Relaxed surfaces of Sr2CuAs3Mg2 (P63/mmc)

Miller indices refer to the conventional cell with roughly a = 4.3 Å, c = 23.2 Å. A slab's termination, or an adsorbate's site, needn't be the most stable one. Unless it was free, the lattice is the bulk crystal's, which may come from another functional.

A (0001) slab (6 As, 2 Cu, 4 Mg and 4 Sr atoms), relaxed in r2SCAN+rVV10:
16
Lattice="4.3319 0 0 -2.166 3.7515 0 0 0 36.7653" pbc="T T F"
Mg 2.166 1.251 7.825
As 0 2.501 8.452
Sr 0 0 10.477
As 2.166 1.251 12.567
Cu 0 2.501 12.564
Sr 0 0 14.658
As 0 2.501 16.611
Mg 2.166 1.251 17.433
Mg 0 2.501 19.332
As 2.166 1.251 20.154
Sr 0 0 22.107
Cu 2.166 1.251 24.202
As 0 2.501 24.198
Sr 0 0 26.288
As 2.166 1.251 28.313
Mg 0 2.501 28.941

A (10-11) slab (18 As, 6 Cu, 12 Mg and 12 Sr atoms), relaxed in r2SCAN+rVV10 with the first 28 atoms held:
48
Lattice="4.3319 0 0 2.166 23.5646 0 0 0 30.4991" pbc="T T F"
As 2.166 8.74 12.332
Cu 4.332 16.429 12.305
Sr 4.332 2.483 12.59
Mg 2.166 11.426 12.765
As 4.332 20.423 12.949
Sr 4.332 6.612 13.256
Mg 4.332 23.108 13.382
As 2.166 16.23 13.54
As 2.166 4.348 14.157
Mg 2.166 21.035 14.315
Sr 4.332 13.966 14.442
As 4.332 0.156 14.748
Mg 2.166 9.153 14.932
Sr 4.332 18.096 15.107
Cu 4.332 4.149 15.392
As 2.166 11.838 15.365
As 4.332 8.143 16.036
Cu 2.166 15.832 16.009
Sr 2.166 1.885 16.293
Mg 4.332 10.828 16.469
As 2.166 19.826 16.653
Sr 2.166 6.015 16.959
Mg 2.166 22.511 17.086
As 4.332 15.633 17.244
As 4.332 3.751 17.861
Mg 4.332 20.437 18.018
Sr 2.166 13.369 18.145
As 4.332 23.123 18.451
Sr 4.332 19.259 7.963
Cu 2.166 17.006 8.965
As 2.166 21.044 9.137
Mg 4.332 0.008 9.806
As 4.332 16.791 9.843
Mg 4.332 21.596 10.611
Sr 2.166 14.441 10.791
As 2.166 0.787 10.939
Mg 4.332 9.815 11.437
Sr 2.166 18.721 11.505
As 4.332 12.389 11.554
Mg 4.332 8.513 18.642
Cu 2.166 3.552 19.075
As 4.332 11.25 19.132
As 2.166 7.565 19.795
Sr 4.332 1.199 19.921
Mg 2.166 10.144 19.965
Sr 4.332 5.514 20.626
As 2.166 3.169 21.474
Cu 4.332 3.035 22.268

A (10-12) slab (18 As, 6 Cu, 12 Mg and 12 Sr atoms), relaxed in r2SCAN+rVV10 with the first 16 atoms held:
48
Lattice="4.3319 0 0 0 24.4441 0 0 0 28.3979" pbc="T T F"
Cu 0 2.465 13.009
As 2.166 14.687 13.009
As 0 18.92 13.06
Mg 2.166 7.48 13.312
Sr 2.166 0.09 13.557
Sr 0 12.312 13.557
Mg 0 21.509 13.895
As 2.166 10.069 14.147
As 0 6.314 14.25
Mg 2.166 19.318 14.503
Sr 2.166 4.071 14.841
Sr 0 16.293 14.841
Mg 0 8.903 15.085
As 2.166 21.907 15.338
As 0 1.697 15.389
Cu 2.166 13.919 15.389
Sr 0 18.537 7.977
Cu 2.166 16.104 8.627
As 2.166 20.096 9.388
As 0 15.804 9.45
Mg 0 8.616 9.968
Sr 2.166 13.295 10.03
As 0 11.181 10.473
Mg 2.166 22.536 10.452
As 2.166 7.408 10.611
Mg 0 20.448 10.931
Sr 0 5.089 11.314
Sr 2.166 17.452 11.383
Mg 2.166 10.056 11.527
As 0 23.025 11.71
Cu 0 15.049 11.858
As 2.166 2.87 12.005
As 0 13.513 16.392
Cu 2.166 1.334 16.54
As 2.166 17.803 16.688
Mg 0 6.327 16.871
Sr 0 23.375 17.015
Sr 2.166 11.294 17.084
Mg 2.166 20.38 17.467
As 0 8.976 17.787
As 2.166 5.203 17.925
Mg 0 18.291 17.946
Sr 0 3.088 18.367
Mg 2.166 7.768 18.43
As 2.166 0.579 18.948
As 0 20.732 19.01
Cu 0 0.279 19.771
Sr 2.166 22.291 20.42

A (20-23) slab (36 As, 12 Cu, 24 Mg and 24 Sr atoms), relaxed in r2SCAN+rVV10 with the first 61 atoms held:
96
Lattice="4.3319 0 0 2.166 47.87 0 0 0 31.0132" pbc="T T F"
Mg 2.166 10.759 12.141
Cu 4.332 15.783 12.07
Sr 4.332 37.538 12.186
Sr 4.332 5.922 12.258
Mg 2.166 32.701 12.303
Mg 2.166 44.595 12.607
As 2.166 35.345 12.942
As 2.166 3.595 12.982
As 4.332 19.715 13.021
Sr 2.166 25.35 13.098
Sr 4.332 41.604 13.17
As 2.166 47.239 13.246
As 2.166 15.489 13.286
As 4.332 31.609 13.325
Mg 4.332 22.359 13.661
Cu 2.166 39.277 13.893
Sr 4.332 13.162 14.009
Mg 4.332 34.253 13.965
Mg 2.166 8.325 14.126
Sr 2.166 29.416 14.081
Cu 4.332 3.301 14.197
Mg 2.166 20.219 14.43
As 2.166 10.969 14.765
As 4.332 27.089 14.805
As 2.166 43.209 14.844
Sr 2.166 0.974 14.921
Sr 4.332 17.228 14.993
As 4.332 7.233 15.148
As 2.166 22.863 15.069
As 4.332 38.983 15.109
Mg 2.166 45.853 15.484
Cu 2.166 14.901 15.717
Mg 4.332 9.877 15.788
Sr 2.166 36.656 15.833
Sr 2.166 5.04 15.904
Mg 4.332 31.819 15.949
Cu 2.166 26.795 16.02
Mg 4.332 43.713 16.253
As 4.332 2.713 16.628
As 4.332 34.463 16.589
As 2.166 18.833 16.668
Sr 4.332 24.468 16.744
Sr 2.166 40.722 16.816
As 4.332 14.607 16.932
As 4.332 46.357 16.893
As 2.166 30.727 16.971
Mg 2.166 21.477 17.307
Cu 4.332 38.395 17.54
Mg 2.166 33.371 17.611
Sr 2.166 12.28 17.656
Sr 4.332 28.534 17.728
Cu 2.166 2.419 17.844
Mg 4.332 7.443 17.772
Mg 4.332 19.337 18.076
As 4.332 10.087 18.412
As 2.166 26.207 18.451
As 4.332 42.327 18.491
Sr 4.332 0.092 18.567
As 4.332 21.981 18.716
As 2.166 6.351 18.795
As 2.166 38.101 18.755
Sr 4.332 18.946 7.964
Cu 2.166 16.618 8.792
As 2.166 20.63 9.269
As 4.332 16.344 9.644
Sr 2.166 42.539 9.751
Mg 2.166 23.1 10.13
Sr 2.166 13.907 10.406
Cu 4.332 40.168 10.52
Mg 4.332 9.264 10.659
Mg 4.332 21.067 10.783
As 4.332 11.832 11.024
As 4.332 44.172 11.081
As 4.332 23.788 11.32
As 2.166 8.104 11.406
As 2.166 39.877 11.397
Sr 2.166 18.129 11.455
Mg 4.332 46.672 12.005
Mg 4.332 44.966 19.112
Mg 2.166 8.931 19.193
Sr 4.332 4.291 19.492
Sr 4.332 35.89 19.461
Cu 4.332 25.922 19.647
Mg 2.166 30.926 19.602
Mg 2.166 42.899 19.734
As 2.166 1.871 20.32
Sr 2.166 23.511 20.308
As 2.166 33.632 20.291
As 2.166 45.408 20.647
As 4.332 29.891 20.674
Mg 4.332 32.471 21.021
Cu 4.332 1.619 21.174
Sr 2.166 27.78 21.338
As 4.332 25.363 22.008
Sr 4.332 47.064 21.951
Cu 2.166 25.172 22.789
